Relaxed structures: AlP/Al0.9375Ga0.0625As0.375P0.625 on Al0.9375Ga0.0625As0.375P0.625(001)

Each layer is strained to the substrate's lattice, and an alloy is one quasirandom cell.

Bulk AlP, strained in its (001) plane (AlP), relaxed in r2SCAN+rVV10:
{"group": "I-4m2", "cell": {"a": 3.916, "c": 5.387}, "sites": [["Al", "2a", 0, 0, 0], ["P", "2d", 0, 0.5, 0.75]]}

Bulk Al0.9375Ga0.0625As0.375P0.625, strained in its (001) plane (15 Al, 6 As, 1 Ga and 10 P atoms), relaxed in r2SCAN+rVV10:
32
Lattice="7.8319 0 0 0 7.8319 0 0 0 11.0662" pbc="T T T"
Al 3.92 0 0.619
Al 3.965 3.916 0.664
Al 7.782 3.918 0.74
Al 7.828 7.83 0.694
As 1.976 0.001 2.098
As 5.855 0 2.101
As 1.975 3.915 2.095
P 5.855 3.916 2.1
Al 1.963 1.96 3.541
Al 5.867 2.005 3.495
Al 5.867 5.827 3.496
Al 1.963 5.871 3.541
P 3.93 1.972 4.865
P 7.816 1.973 4.866
P 3.931 5.86 4.867
P 7.815 5.86 4.868
Al 3.963 0.002 6.184
Al 7.783 0.002 6.201
Al 3.919 3.914 6.228
Al 7.828 3.914 6.245
As 1.969 0 7.584
P 5.86 0 7.586
P 1.971 3.916 7.581
P 5.861 3.916 7.584
Ga 5.837 1.961 8.935
Al 5.83 5.872 8.933
Al 2.005 2.006 8.974
Al 2.002 5.826 8.976
As 7.817 5.858 10.347
P 3.932 1.973 10.351
As 7.824 1.973 10.352
P 3.931 5.859 10.351

A superlattice of the two layers (47 Al, 9 As, 1 Ga and 39 P atoms), relaxed in r2SCAN:
96
Lattice="7.8319 0 0 0 7.8319 0 0 0 32.7627" pbc="T T T"
Al 3.924 0 0.668
Al 7.823 0 0.653
Al 3.915 3.916 0.681
Al 7.831 3.916 0.666
P 1.953 0 2.001
P 5.877 0 2.016
P 1.953 3.916 2.017
P 5.877 3.916 2.019
Al 1.955 1.955 3.358
Al 5.875 1.958 3.363
Al 1.955 5.877 3.358
Al 5.875 5.874 3.363
P 0.001 1.957 4.709
P 3.914 1.957 4.705
P 0.001 5.875 4.709
P 3.914 5.875 4.705
Al 0 0 6.056
Al 3.915 0 6.053
Al 0 3.916 6.055
Al 3.914 3.916 6.052
P 1.958 0 7.401
P 5.872 0 7.401
P 1.958 3.916 7.401
P 5.872 3.916 7.401
Al 1.958 1.958 8.747
Al 5.873 1.957 8.748
Al 1.958 5.874 8.747
Al 5.873 5.875 8.748
P 0.001 1.956 10.094
P 3.914 1.957 10.095
P 0.001 5.875 10.094
P 3.914 5.875 10.095
Al 0.003 0 11.444
Al 3.912 0 11.444
Al 0 3.916 11.438
Al 3.915 3.916 11.438
P 1.958 0 12.8
P 5.873 0 12.784
P 1.958 3.916 12.784
P 5.874 3.916 12.782
Al 1.957 1.967 14.14
Al 5.875 1.958 14.128
Al 1.957 5.865 14.14
Al 5.875 5.873 14.127
P 3.922 1.966 15.483
P 7.825 1.966 15.481
P 3.922 5.866 15.483
P 7.825 5.866 15.48
Al 3.918 0 16.815
Al 7.83 0 16.812
Al 3.953 3.916 16.847
Al 7.794 3.916 16.844
P 5.877 3.916 18.235
As 1.955 0 18.255
As 5.877 0 18.254
As 1.955 3.917 18.251
Al 5.879 2.008 19.642
Al 5.879 5.824 19.642
Al 1.953 1.961 19.692
Al 1.953 5.871 19.694
P 3.932 1.974 21.004
P 7.816 1.974 21.026
P 3.934 5.859 21.006
P 7.815 5.859 21.028
Al 3.963 0.002 22.326
Al 7.784 0.002 22.357
Al 3.921 3.915 22.371
Al 7.829 3.915 22.401
As 1.973 0 23.734
P 5.858 0 23.734
P 1.975 3.917 23.731
P 5.86 3.917 23.733
Al 2.006 2.007 25.124
Ga 5.837 1.961 25.083
Al 2.003 5.825 25.127
Al 5.83 5.872 25.082
P 3.934 1.974 26.5
As 7.824 1.975 26.503
P 3.933 5.858 26.501
As 7.817 5.857 26.497
Al 3.921 0 27.831
Al 3.968 3.916 27.881
Al 7.829 7.83 27.909
Al 7.777 3.918 27.961
As 1.98 0.001 29.308
As 5.853 0 29.313
As 1.977 3.915 29.306
P 5.852 3.916 29.33
Al 1.968 1.961 30.75
Al 5.862 1.995 30.719
Al 5.861 5.837 30.72
Al 1.968 5.871 30.748
P 3.923 1.964 32.094
P 7.823 1.964 32.071
P 3.922 5.867 32.094
P 7.824 5.868 32.07
